Relaxed structures from a DFT study of interstitial H in amorphous In-Ga oxide (In:Ga = 1:2)

They can include metastable forms and reference structures, such as a clean host or a free molecule. Learned potentials proposed many of the starting structures, and made any amorphous part.

A periodic cell (Ga48HIn24O108, charge +1), relaxed in HSE06:
181
Lattice="13.1035 0 0 0 13.1035 0 0 0 13.1035" pbc="T T T"
O 3.208 12.864 0.017
O 3.214 9.969 0.069
In 9.369 10.312 0.224
Ga 4.563 6.165 0.289
O 0.708 8.39 0.504
O 8.706 8.336 0.646
O 6.514 6.489 0.864
H 13.088 11.329 0.886
O 6.042 9.415 1.046
O 11.575 10.705 0.976
O 0.937 11.573 1.028
Ga 3.202 1.248 1.097
O 6.004 3.503 1.149
O 10.576 0.712 1.189
O 8.554 2.797 1.213
O 3.659 7.757 1.246
In 7.773 4.803 1.292
Ga 11.712 5.219 1.48
In 6.898 1.575 1.56
Ga 0.417 3.044 1.606
Ga 7.142 8.05 1.624
Ga 4.28 9.482 1.579
O 11.634 3.274 1.696
O 9.76 5.463 1.81
Ga 10.113 2.36 2.043
O 4.243 5.375 1.975
O 9.192 11.22 2
O 1.668 1.812 2.072
O 0.418 4.757 2.289
Ga 0.411 7.882 2.29
O 11.932 6.898 2.369
In 11.03 12.096 2.408
O 4.14 0.94 2.6
O 6.908 12.886 2.552
Ga 5.186 3.915 2.783
O 3.303 10.192 2.946
Ga 3.55 6.787 2.983
In 1.363 11.099 3.007
O 1.713 6.915 3.208
In 9.963 6.874 3.264
O 7.834 7.667 3.287
O 0.172 9.404 3.311
Ga 8.12 11.817 3.333
O 6.848 4.868 3.444
O 4.876 8.172 3.505
O 12.706 12.41 3.465
O 6.37 2.311 3.632
O 3.693 3.318 3.738
Ga 2.792 1.591 3.775
O 9.564 2.369 3.817
Ga 0.602 5.515 4.012
O 2.124 12.725 4.005
In 5.562 0.346 4.073
O 7.398 10.376 4.207
O 9.723 12.402 4.248
In 6.203 6.687 4.407
O 10.112 8.615 4.351
Ga 4.274 9.647 4.544
O 4.258 5.987 4.615
In 7.798 3.321 4.742
O 1.277 1.855 4.846
O 4.897 11.479 4.802
Ga 0.373 0.174 4.896
O 12.424 4.161 4.903
Ga 8.339 8.916 4.867
In 12.062 8.999 4.95
O 9.933 5.634 5.044
O 12.764 6.842 5.068
Ga 3.6 4.403 5.227
O 1.783 4.724 5.319
O 3.988 0.979 5.372
In 10.143 1.125 5.368
O 7.132 12.849 5.439
O 2.802 9.903 5.707
Ga 0.679 3.279 5.772
O 7.578 7.462 5.841
O 11.602 10.884 5.778
Ga 6.472 11.06 5.806
In 3.054 12.095 5.776
O 5.619 9.3 5.938
Ga 9.902 11.401 5.889
O 12.103 0.999 5.983
Ga 11.399 5.07 6.11
O 7.373 4.757 6.331
Ga 8.684 6.055 6.332
O 0.989 12.272 6.338
O 8.619 2.164 6.403
O 8.709 10.104 6.38
O 4.68 3.677 6.494
Ga 0.369 7.162 6.779
O 12.898 8.881 6.849
Ga 4.554 1.873 6.869
O 9.502 12.805 6.979
Ga 7.67 0.447 7.13
O 2.145 7.447 7.208
O 5.122 6.508 7.286
O 10.643 3.928 7.408
Ga 5.752 8.291 7.448
Ga 2.631 9.26 7.394
In 12.933 10.957 7.422
O 12.561 5.75 7.513
O 0.467 2.875 7.553
O 6.034 1.201 7.699
O 6.721 11.407 7.671
O 3.619 12.069 7.721
Ga 12.694 1.277 7.766
Ga 6.211 5.003 7.776
O 9.693 6.338 7.773
Ga 3.393 6.345 7.977
Ga 9.564 2.538 8.138
O 2.578 4.729 8.107
O 3.213 1.703 8.172
Ga 8.246 10.238 8.228
O 4.183 8.929 8.384
O 7.142 8.758 8.509
O 1.502 10.171 8.54
O 11.084 1.468 8.601
O 0.671 0.096 8.826
O 8.393 1.194 8.831
O 9.772 9.145 8.832
Ga 2.612 0.091 8.861
In 0.6 4.543 8.863
O 5.668 3.778 8.977
Ga 10.471 5.009 8.993
O 11.66 11.368 9.029
O 7.127 5.98 9.149
In 5.112 11.427 9.062
In 8.679 7.436 9.245
In 3.681 3.369 9.303
O 8.728 11.463 9.549
In 10.222 12.943 9.505
O 9.21 3.745 9.587
In 6.582 1.94 9.676
O 3.717 6.602 9.777
Ga 10.955 9.92 9.933
O 12.043 4.238 10.107
O 0.795 6.317 10.13
O 3.5 12.284 10.22
O 10.286 6.357 10.291
Ga 4.158 8.424 10.311
Ga 1.136 9.758 10.258
O 6.259 12.858 10.386
O 5.231 9.956 10.549
O 12.581 8.959 10.572
O 2.17 4.016 10.653
Ga 0.369 13.066 10.717
O 4.67 2.165 10.764
Ga 2.409 5.896 10.899
O 1.738 1.137 10.953
O 2.412 8.693 11.022
Ga 7.83 12.148 11.019
In 6.53 5.956 11.106
In 12.152 6.627 11.135
O 11.784 0.294 11.23
O 7.918 7.732 11.251
O 0.977 11.322 11.336
O 9.151 0.233 11.447
O 7.164 2.956 11.446
Ga 8.853 3.602 11.416
In 4.565 0.238 11.612
O 10.55 10.351 11.645
O 5.169 7.578 11.76
Ga 1.968 2.651 11.905
Ga 12.008 3.634 11.88
In 6.484 9.214 12.017
O 10.399 2.745 12.078
O 5.089 4.868 12.076
O 8.476 5.28 12.296
O 7.645 10.884 12.299
Ga 10.528 0.884 12.444
Ga 5.345 3.017 12.438
Ga 9.262 7.067 12.394
O 10.991 7.655 12.539
O 2.727 6.361 12.589
In 12.156 9.376 12.681
O 0.358 2.877 12.789
O 12.03 5.233 12.756
Ga 2.187 11.423 12.775
Ga 2.442 8.2 12.913
O 5.678 1.2 13.066
O 3.38 2.687 13.065

A periodic cell (Ga48HIn24O108, charge -1), relaxed in r2SCAN:
181
Lattice="13.1035 0 0 0 13.1035 0 0 0 13.1035" pbc="T T T"
O 5.531 1.189 0.061
O 3.132 12.865 0.053
In 9.364 10.225 0.16
Ga 4.517 6.13 0.293
O 0.694 8.292 0.422
H 11.713 11.952 0.425
O 8.565 8.357 0.789
O 6.422 6.545 0.852
O 0.821 11.075 0.892
O 5.985 9.502 1.022
Ga 3.272 1.29 1.089
O 10.626 0.89 1.214
O 5.987 3.523 1.153
O 3.637 7.768 1.236
O 8.557 2.948 1.291
In 7.749 4.918 1.334
O 9.728 5.938 1.364
Ga 11.7 5.343 1.452
Ga 4.218 9.531 1.512
In 6.925 1.636 1.569
Ga 0.42 3.114 1.627
O 11.031 9.737 1.551
O 11.601 3.472 1.75
Ga 6.928 8.098 1.729
O 9.095 11.593 1.658
O 4.231 5.354 1.994
O 1.674 1.848 2.06
Ga 10.135 2.445 2.06
In 11.109 12.035 2.149
O 0.504 4.818 2.282
O 12.031 6.942 2.346
Ga 0.53 7.888 2.252
In 10.141 7.902 2.253
O 4.161 0.98 2.623
O 6.892 12.947 2.568
Ga 5.229 3.911 2.834
O 3.304 10.211 2.92
In 1.323 11.118 2.893
Ga 3.589 6.787 2.997
Ga 8.178 11.837 3.192
O 1.77 6.931 3.252
O 7.737 7.751 3.318
O 0.257 9.367 3.323
O 6.878 4.931 3.415
O 12.696 12.389 3.399
O 4.915 8.159 3.482
O 6.448 2.404 3.684
Ga 2.779 1.601 3.76
O 9.617 2.339 3.823
O 3.711 3.321 3.775
O 2.121 12.726 3.942
Ga 0.603 5.529 4.018
In 5.614 0.434 4.112
O 10.121 8.623 4.228
O 7.515 10.425 4.18
O 9.765 12.324 4.153
In 6.242 6.678 4.496
Ga 4.316 9.646 4.5
O 4.282 5.987 4.647
In 8.009 3.476 4.749
O 1.279 1.835 4.848
Ga 8.371 8.856 4.824
O 4.943 11.473 4.762
Ga 0.362 0.134 4.853
O 12.434 4.123 4.885
In 12.067 8.94 4.903
O 12.779 6.839 5.046
O 9.724 5.163 5.142
In 10.13 1.036 5.339
Ga 3.603 4.408 5.258
O 1.786 4.735 5.335
O 3.986 0.975 5.377
O 7.142 12.879 5.458
O 2.846 9.87 5.674
O 11.627 10.856 5.73
In 3.066 12.066 5.704
Ga 0.697 3.273 5.774
Ga 6.53 11.066 5.76
Ga 9.903 11.333 5.794
O 7.632 7.46 5.911
O 5.692 9.289 5.904
O 12.112 0.956 5.954
Ga 11.313 4.901 6.104
O 1.004 12.233 6.302
O 8.656 2.151 6.424
O 7.27 4.792 6.353
Ga 8.69 6.006 6.388
O 8.779 10.01 6.393
O 4.631 3.683 6.572
Ga 0.337 7.121 6.774
Ga 4.553 1.863 6.878
O 12.846 8.836 6.863
O 9.506 12.73 6.92
Ga 7.692 0.422 7.147
O 2.128 7.444 7.199
O 5.121 6.528 7.294
Ga 5.828 8.296 7.442
Ga 2.654 9.249 7.368
In 12.913 10.919 7.401
O 0.492 2.844 7.547
O 10.71 3.844 7.519
O 12.543 5.684 7.465
O 6.032 1.189 7.716
Ga 12.7 1.254 7.733
O 6.783 11.395 7.65
O 3.654 12.041 7.661
Ga 6.188 5.015 7.827
O 9.708 6.293 7.835
Ga 3.378 6.333 7.951
O 2.544 4.725 8.109
O 3.207 1.681 8.171
Ga 9.564 2.493 8.153
Ga 8.325 10.216 8.242
O 4.223 8.951 8.35
O 1.52 10.17 8.51
O 11.084 1.399 8.555
O 7.194 8.756 8.554
Ga 2.621 0.039 8.791
O 0.695 0.09 8.805
O 8.396 1.139 8.848
In 0.554 4.531 8.877
O 9.825 9.146 9.001
In 5.146 11.404 9.028
O 5.662 3.8 9.056
Ga 10.507 4.949 9.077
O 11.715 11.344 9.072
O 7.124 6.011 9.164
In 3.653 3.359 9.314
In 8.743 7.407 9.351
O 9.162 3.704 9.612
O 8.758 11.473 9.558
In 10.281 12.919 9.565
In 6.571 1.914 9.688
O 3.686 6.599 9.753
O 12.025 4.059 10.072
Ga 11.029 9.94 10.09
O 0.707 6.312 10.162
Ga 1.142 9.78 10.24
O 3.501 12.262 10.172
Ga 4.159 8.423 10.271
O 10.361 6.299 10.368
O 6.252 12.848 10.414
O 5.227 9.956 10.536
O 2.132 4.025 10.653
O 12.618 9.012 10.683
Ga 0.391 13.097 10.698
O 4.639 2.142 10.778
Ga 2.352 5.917 10.872
O 1.758 1.154 10.992
O 2.404 8.667 10.966
Ga 7.85 12.166 11.022
In 6.521 5.945 11.123
O 11.805 0.397 11.177
In 12.159 6.922 11.286
O 0.999 11.361 11.284
Ga 8.809 3.528 11.446
O 7.951 7.679 11.364
O 9.171 0.249 11.484
O 7.145 2.799 11.522
In 4.51 0.209 11.616
O 5.139 7.568 11.723
O 10.766 10.61 11.776
Ga 1.918 2.684 11.933
Ga 11.98 3.715 11.882
In 6.471 9.172 12.007
O 10.39 2.78 12.13
O 5.056 4.848 12.068
O 7.673 10.812 12.204
O 8.345 5.196 12.254
Ga 10.58 0.889 12.48
Ga 5.304 3.008 12.455
O 2.717 6.344 12.57
Ga 9.271 6.914 12.567
O 10.829 7.887 12.572
O 12.062 5.34 12.731
O 0.309 2.923 12.823
Ga 2.144 11.4 12.8
Ga 2.442 8.196 12.864
In 12.374 9.904 13.032
O 3.271 9.964 13.048
O 3.345 2.755 13.077

A periodic cell (Ga48HIn24O108, charge -1), relaxed in HSE06:
181
Lattice="13.1035 0 0 0 13.1035 0 0 0 13.1035" pbc="T T T"
O 5.582 1.198 0.046
O 3.14 12.867 0.053
In 9.365 10.255 0.167
Ga 4.516 6.129 0.298
O 0.71 8.305 0.442
H 11.693 11.963 0.422
O 6.439 6.543 0.845
O 8.59 8.378 0.787
O 0.809 11.086 0.885
O 5.98 9.494 0.998
Ga 3.234 1.282 1.105
O 10.613 0.902 1.202
O 5.996 3.528 1.161
O 3.647 7.764 1.227
O 8.55 2.954 1.311
In 7.755 4.92 1.338
Ga 11.695 5.348 1.442
O 9.721 5.954 1.371
Ga 4.219 9.523 1.515
O 11.028 9.74 1.546
In 6.923 1.646 1.583
Ga 0.41 3.122 1.619
O 11.595 3.478 1.747
Ga 6.947 8.106 1.693
O 9.103 11.588 1.684
O 4.244 5.362 1.996
O 1.657 1.853 2.067
Ga 10.133 2.45 2.064
In 11.113 12.056 2.136
In 10.156 7.913 2.244
O 0.487 4.817 2.284
O 12.031 6.947 2.326
Ga 0.533 7.881 2.262
O 4.141 0.958 2.625
O 6.905 12.968 2.589
Ga 5.239 3.92 2.836
O 3.298 10.213 2.913
In 1.314 11.111 2.885
Ga 3.591 6.786 2.996
O 1.775 6.917 3.239
Ga 8.182 11.851 3.211
O 7.708 7.791 3.303
O 0.261 9.362 3.329
O 6.889 4.937 3.419
O 12.686 12.379 3.4
O 4.885 8.164 3.483
O 6.448 2.408 3.691
Ga 2.78 1.593 3.772
O 9.619 2.346 3.828
O 3.721 3.311 3.759
Ga 0.606 5.52 4.016
O 2.104 12.702 3.955
In 5.605 0.433 4.113
O 10.12 8.609 4.215
O 7.534 10.448 4.217
O 9.762 12.341 4.167
In 6.243 6.704 4.461
Ga 4.298 9.649 4.503
O 4.306 5.974 4.633
In 8.006 3.48 4.753
Ga 8.376 8.861 4.826
O 4.927 11.468 4.772
Ga 0.356 0.118 4.857
O 1.282 1.818 4.855
O 12.445 4.12 4.893
In 12.056 8.945 4.892
O 12.793 6.844 5.023
Ga 3.612 4.401 5.238
O 9.728 5.146 5.154
In 10.14 1.044 5.334
O 1.795 4.717 5.315
O 3.982 0.962 5.378
O 7.105 12.883 5.48
O 2.844 9.872 5.687
O 11.605 10.842 5.739
In 3.051 12.059 5.717
Ga 0.707 3.264 5.769
Ga 6.505 11.065 5.773
Ga 9.888 11.341 5.802
O 7.644 7.439 5.869
O 5.685 9.268 5.889
O 12.112 0.958 5.953
Ga 11.313 4.879 6.105
O 0.985 12.217 6.309
O 8.668 2.159 6.416
O 7.286 4.774 6.384
Ga 8.688 5.999 6.383
O 8.802 9.995 6.409
O 4.603 3.663 6.555
Ga 0.337 7.117 6.748
O 12.844 8.829 6.834
Ga 4.547 1.858 6.878
O 9.489 12.752 6.9
Ga 7.702 0.486 7.121
O 2.123 7.43 7.191
O 5.126 6.52 7.321
O 12.545 5.686 7.448
Ga 5.804 8.304 7.443
Ga 2.637 9.235 7.37
In 12.899 10.896 7.392
O 0.486 2.849 7.542
O 10.719 3.837 7.524
O 6.026 1.183 7.716
Ga 12.7 1.258 7.733
O 6.741 11.322 7.656
O 3.632 12.042 7.672
O 9.691 6.286 7.837
Ga 6.214 5.031 7.857
Ga 3.379 6.336 7.961
O 2.538 4.733 8.131
O 3.213 1.685 8.181
Ga 9.575 2.492 8.164
Ga 8.308 10.194 8.245
O 4.2 8.923 8.346
O 7.2 8.712 8.533
O 1.495 10.142 8.506
O 11.081 1.379 8.552
O 0.699 0.111 8.813
Ga 2.619 0.053 8.8
O 8.385 1.164 8.838
In 0.551 4.542 8.864
O 5.649 3.778 9.021
O 9.799 9.142 9.05
In 5.141 11.439 9.035
Ga 10.511 4.952 9.068
O 11.705 11.325 9.062
O 7.134 5.985 9.217
In 3.654 3.361 9.31
In 8.741 7.391 9.36
O 8.746 11.489 9.528
O 9.184 3.708 9.613
In 10.289 12.904 9.562
In 6.564 1.92 9.682
O 3.669 6.605 9.76
O 12.039 4.063 10.065
Ga 11.035 9.929 10.102
O 0.703 6.297 10.177
Ga 1.139 9.78 10.245
O 3.524 12.303 10.177
O 10.374 6.301 10.35
Ga 4.154 8.423 10.268
O 6.252 12.858 10.421
O 5.23 9.956 10.505
O 2.154 4.023 10.661
O 12.622 9.004 10.683
Ga 0.394 13.1 10.702
O 4.648 2.157 10.782
Ga 2.351 5.909 10.874
O 1.748 1.158 11.011
O 2.409 8.681 10.973
Ga 7.852 12.169 11.003
O 11.807 0.383 11.178
In 6.538 5.968 11.168
In 12.153 6.91 11.275
O 1.021 11.369 11.274
Ga 8.815 3.544 11.436
O 7.957 7.686 11.378
O 9.187 0.232 11.467
O 7.153 2.822 11.497
In 4.519 0.238 11.629
O 5.152 7.584 11.709
O 10.781 10.585 11.795
Ga 1.928 2.688 11.936
Ga 11.984 3.717 11.872
In 6.468 9.192 11.98
O 10.394 2.782 12.115
O 5.076 4.855 12.085
O 7.689 10.809 12.183
O 8.363 5.203 12.263
Ga 10.578 0.895 12.468
Ga 5.325 3.011 12.456
O 2.728 6.353 12.564
Ga 9.276 6.926 12.583
O 10.85 7.865 12.572
O 12.054 5.335 12.724
O 0.318 2.941 12.819
Ga 2.144 11.404 12.803
Ga 2.447 8.199 12.865
O 3.354 2.727 13.08
In 12.371 9.877 13.051
O 3.261 9.967 13.063

A periodic cell (Ga48HIn24O108, charge -1), relaxed in r2SCAN:
181
Lattice="13.1035 0 0 0 13.1035 0 0 0 13.1035" pbc="T T T"
O 5.407 1.149 0.047
O 3.101 12.784 0.04
Ga 4.541 6.105 0.282
In 9.338 10.305 0.291
O 0.717 8.131 0.466
O 0.613 10.989 0.747
O 6.445 6.51 0.836
O 8.61 8.352 0.782
Ga 3.349 1.236 1.031
O 5.97 9.472 1.024
O 10.658 0.776 1.069
O 8.556 2.842 1.083
O 5.996 3.479 1.105
In 7.746 4.832 1.247
O 3.643 7.713 1.231
O 9.698 5.846 1.308
Ga 11.728 5.261 1.439
In 6.925 1.573 1.469
O 11.072 9.362 1.517
Ga 4.199 9.482 1.522
Ga 0.389 3.015 1.636
O 11.586 3.392 1.628
Ga 6.945 8.071 1.686
Ga 10.124 2.355 1.907
O 9.445 11.467 1.941
O 1.705 1.817 2.041
O 4.251 5.315 1.97
H 11.362 9.954 2.231
O 0.459 4.717 2.328
Ga 0.475 7.744 2.285
O 11.965 6.817 2.402
In 9.974 7.636 2.409
In 11.453 12.35 2.452
O 7.002 12.894 2.503
O 4.078 0.826 2.627
Ga 5.244 3.876 2.791
In 1.181 10.994 2.778
O 3.201 10.158 2.889
Ga 3.582 6.73 2.977
O 1.761 6.84 3.265
O 7.779 7.743 3.284
O 0.165 9.251 3.313
Ga 8.298 11.877 3.295
O 6.891 4.897 3.383
O 4.904 8.134 3.439
O 6.416 2.352 3.6
O 9.53 2.464 3.645
O 12.085 0.816 3.727
Ga 2.752 1.625 3.71
O 3.713 3.296 3.715
O 1.77 12.656 3.868
In 5.621 0.36 4.009
Ga 0.596 5.446 4.057
O 10.12 8.594 4.243
O 7.549 10.436 4.224
O 9.715 12.484 4.37
In 6.258 6.673 4.452
Ga 4.271 9.591 4.468
O 4.311 5.949 4.615
In 7.961 3.422 4.699
O 4.905 11.414 4.658
Ga 8.401 8.896 4.89
Ga 0.304 0.318 4.978
O 1.437 1.858 5.016
O 12.476 4.052 4.982
In 12.027 8.928 4.961
In 10.478 1.295 5.069
O 9.83 5.277 5.108
O 12.771 6.783 5.091
Ga 3.623 4.367 5.22
O 3.978 0.872 5.278
O 1.821 4.734 5.365
O 7.097 12.854 5.43
In 2.984 12.023 5.539
O 2.796 9.825 5.616
O 11.682 10.941 5.665
Ga 6.457 11.056 5.729
Ga 0.768 3.28 5.909
O 7.635 7.444 5.88
O 5.658 9.243 5.852
Ga 9.952 11.442 5.909
Ga 11.377 4.999 6.114
O 12.132 0.959 6.297
O 8.83 2.087 6.299
O 7.339 4.741 6.349
O 1.027 12.28 6.339
Ga 8.728 6.003 6.353
O 8.93 9.977 6.425
O 4.628 3.586 6.502
Ga 4.56 1.764 6.776
Ga 0.379 7.158 6.792
O 12.812 8.852 6.883
Ga 7.781 0.51 7.019
O 2.162 7.489 7.211
O 9.451 12.617 7.204
O 5.162 6.507 7.257
Ga 5.848 8.287 7.407
Ga 2.704 9.315 7.357
In 12.904 10.965 7.404
O 10.745 3.878 7.498
O 12.571 5.741 7.514
O 3.643 11.891 7.508
O 6.065 1.158 7.62
O 6.739 11.26 7.597
O 0.564 2.884 7.692
Ga 6.246 5.012 7.826
O 9.717 6.314 7.82
Ga 3.422 6.358 7.928
Ga 12.688 1.355 7.987
O 3.231 1.579 8.083
Ga 9.606 2.523 8.127
O 2.582 4.756 8.082
Ga 8.324 10.212 8.223
O 4.259 8.959 8.341
O 7.222 8.716 8.513
O 1.512 10.173 8.488
Ga 2.593 13.011 8.587
O 8.368 1.228 8.774
O 11.073 1.514 8.81
O 0.713 0.098 8.862
In 0.592 4.601 8.908
O 5.649 3.775 8.991
In 5.157 11.382 8.97
Ga 10.495 4.964 9.059
O 9.839 9.163 9.076
O 11.664 11.353 9.07
In 3.633 3.293 9.194
O 7.145 6 9.164
In 8.752 7.421 9.336
In 10.124 12.877 9.349
In 6.539 1.889 9.628
O 9.141 3.739 9.57
O 8.652 11.388 9.635
O 3.758 6.611 9.731
O 3.493 12.23 10.016
O 12.043 4.178 10.1
O 0.797 6.363 10.149
Ga 1.169 9.764 10.219
Ga 11.003 10.004 10.172
Ga 4.191 8.436 10.274
O 10.322 6.296 10.369
O 6.202 12.863 10.406
O 5.256 9.972 10.536
O 2.165 4.017 10.609
O 4.613 2.156 10.726
O 12.624 9.024 10.703
Ga 2.444 5.896 10.84
Ga 0.485 13.101 10.751
O 2.426 8.649 10.961
O 1.876 1.133 11.077
In 6.526 5.974 11.114
Ga 7.789 12.185 11.058
In 12.173 6.816 11.194
O 1.091 11.354 11.209
O 11.911 0.322 11.25
O 9.166 0.255 11.368
Ga 8.782 3.509 11.394
O 7.964 7.708 11.362
In 4.348 0.225 11.508
O 7.123 2.754 11.488
O 5.164 7.591 11.733
Ga 1.945 2.717 11.935
Ga 11.985 3.693 11.884
O 10.792 10.624 11.93
O 10.388 2.772 12.047
O 5.075 4.845 12.043
In 6.504 9.21 12.006
O 8.339 5.19 12.201
Ga 10.585 0.888 12.336
O 7.647 10.901 12.341
Ga 5.286 2.994 12.4
Ga 9.3 6.919 12.521
O 10.9 7.844 12.487
O 2.754 6.296 12.55
O 12.077 5.323 12.724
O 0.329 2.917 12.806
Ga 2.075 11.337 12.802
Ga 2.448 8.133 12.863
In 12.357 9.566 12.916
O 3.361 2.771 13.089
O 3.203 9.913 13.089

A periodic cell (Ga48HIn24O108, charge -1), relaxed in r2SCAN:
181
Lattice="13.1035 0 0 0 13.1035 0 0 0 13.1035" pbc="T T T"
O 3.116 12.777 0.047
O 5.402 1.156 0.054
Ga 4.535 6.086 0.297
In 9.336 10.258 0.286
O 0.725 8.136 0.441
O 8.638 8.267 0.722
O 0.625 10.993 0.744
O 6.435 6.483 0.819
Ga 3.375 1.233 1.033
O 8.561 2.826 1.043
O 5.984 9.457 1.013
O 10.62 0.732 1.074
O 6.011 3.493 1.11
O 3.643 7.703 1.226
In 7.786 4.842 1.277
In 6.93 1.58 1.469
Ga 11.678 5.205 1.524
O 11.077 9.346 1.496
Ga 4.214 9.462 1.534
O 11.605 3.313 1.614
O 9.738 5.657 1.607
Ga 6.973 8.045 1.632
Ga 0.394 2.99 1.651
Ga 10.112 2.33 1.895
O 9.44 11.411 1.944
O 1.725 1.81 2.045
O 4.242 5.306 1.982
H 11.333 9.944 2.218
Ga 0.48 7.74 2.262
O 0.424 4.681 2.374
O 11.989 6.819 2.397
In 9.986 7.591 2.372
In 11.447 12.334 2.464
O 7.004 12.899 2.496
O 4.089 0.831 2.637
Ga 5.259 3.88 2.8
In 1.181 10.998 2.777
O 3.206 10.174 2.877
Ga 3.573 6.729 2.98
O 1.754 6.827 3.252
O 7.766 7.761 3.255
O 0.183 9.247 3.302
Ga 8.296 11.873 3.279
O 6.884 4.908 3.399
O 4.878 8.15 3.427
O 6.433 2.361 3.601
O 9.519 2.451 3.631
O 12.091 0.81 3.731
Ga 2.76 1.634 3.716
O 3.728 3.3 3.73
O 1.768 12.659 3.874
In 5.633 0.375 4.012
Ga 0.589 5.45 4.072
O 10.122 8.582 4.206
O 7.545 10.441 4.216
In 6.253 6.703 4.427
O 9.716 12.491 4.351
Ga 4.26 9.605 4.46
O 4.309 5.969 4.62
In 7.986 3.444 4.702
O 4.904 11.426 4.655
Ga 8.41 8.896 4.858
In 12.024 8.924 4.933
Ga 0.307 0.323 4.986
O 1.442 1.862 5.026
O 12.472 4.042 5.023
In 10.484 1.303 5.061
O 9.819 5.22 5.146
O 12.767 6.785 5.093
Ga 3.627 4.383 5.222
O 3.987 0.884 5.282
O 1.823 4.738 5.374
O 7.105 12.866 5.426
In 2.986 12.036 5.537
O 2.786 9.838 5.609
O 11.684 10.947 5.642
Ga 6.46 11.063 5.713
O 5.653 9.242 5.829
Ga 0.779 3.282 5.93
O 7.652 7.439 5.856
Ga 9.953 11.448 5.89
Ga 11.37 4.975 6.156
O 12.128 0.96 6.306
O 8.853 2.095 6.308
O 7.339 4.729 6.37
Ga 8.718 5.993 6.359
O 8.932 9.98 6.4
O 1.031 12.295 6.355
O 4.626 3.608 6.518
Ga 4.565 1.78 6.778
Ga 0.364 7.165 6.792
O 12.797 8.859 6.867
Ga 7.787 0.526 7.014
O 5.145 6.51 7.248
O 2.147 7.494 7.207
O 9.445 12.607 7.202
Ga 2.687 9.319 7.347
Ga 5.815 8.293 7.386
In 12.894 10.964 7.389
O 12.562 5.756 7.53
O 3.643 11.896 7.504
O 6.07 1.174 7.622
O 10.753 3.887 7.564
O 6.734 11.28 7.579
O 0.554 2.888 7.716
Ga 6.216 5.007 7.814
O 9.713 6.308 7.834
Ga 3.405 6.36 7.921
Ga 12.684 1.35 7.997
O 3.228 1.585 8.077
O 2.563 4.759 8.092
Ga 9.612 2.53 8.155
Ga 8.316 10.242 8.191
O 4.24 8.956 8.326
O 7.198 8.747 8.466
O 1.501 10.177 8.482
Ga 2.586 13.015 8.576
O 8.369 1.237 8.778
O 11.077 1.512 8.837
O 0.715 0.106 8.878
In 0.571 4.609 8.924
O 5.638 3.782 9.003
O 9.827 9.177 9.045
In 5.162 11.412 8.96
Ga 10.457 4.989 9.111
O 11.661 11.351 9.062
In 3.623 3.295 9.197
O 7.122 6.005 9.152
In 8.698 7.457 9.261
In 10.119 12.868 9.343
In 6.542 1.905 9.637
O 9.133 3.746 9.614
O 8.633 11.393 9.625
O 3.76 6.609 9.722
O 3.493 12.245 10.005
O 12.017 4.283 10.162
O 0.808 6.37 10.163
Ga 1.162 9.76 10.213
Ga 11.005 9.989 10.151
Ga 4.183 8.444 10.253
O 10.261 6.366 10.421
O 6.203 12.875 10.413
O 5.242 9.989 10.508
O 2.157 4.014 10.612
O 4.615 2.165 10.731
O 12.62 9.014 10.693
Ga 2.459 5.889 10.838
Ga 0.501 13.097 10.767
O 2.427 8.654 10.952
O 1.892 1.129 11.097
In 6.506 5.984 11.106
Ga 7.789 12.185 11.06
In 12.201 6.777 11.241
O 1.103 11.345 11.213
O 11.93 0.301 11.28
O 7.92 7.753 11.279
O 9.171 0.25 11.357
Ga 8.786 3.511 11.443
In 4.337 0.238 11.504
O 7.117 2.782 11.499
O 5.155 7.608 11.713
Ga 1.956 2.72 11.946
Ga 11.977 3.694 11.935
O 10.777 10.595 11.913
O 10.396 2.749 12.049
O 5.066 4.849 12.037
In 6.469 9.24 11.99
O 8.384 5.231 12.231
Ga 10.588 0.863 12.342
Ga 9.328 6.954 12.262
O 7.652 10.896 12.341
Ga 5.289 3.003 12.411
O 2.756 6.29 12.549
O 10.925 7.822 12.514
O 0.346 2.928 12.813
O 12.019 5.311 12.789
Ga 2.096 11.326 12.805
Ga 2.463 8.133 12.851
In 12.369 9.581 12.905
O 3.37 2.778 13.1
O 3.229 9.905 13.087
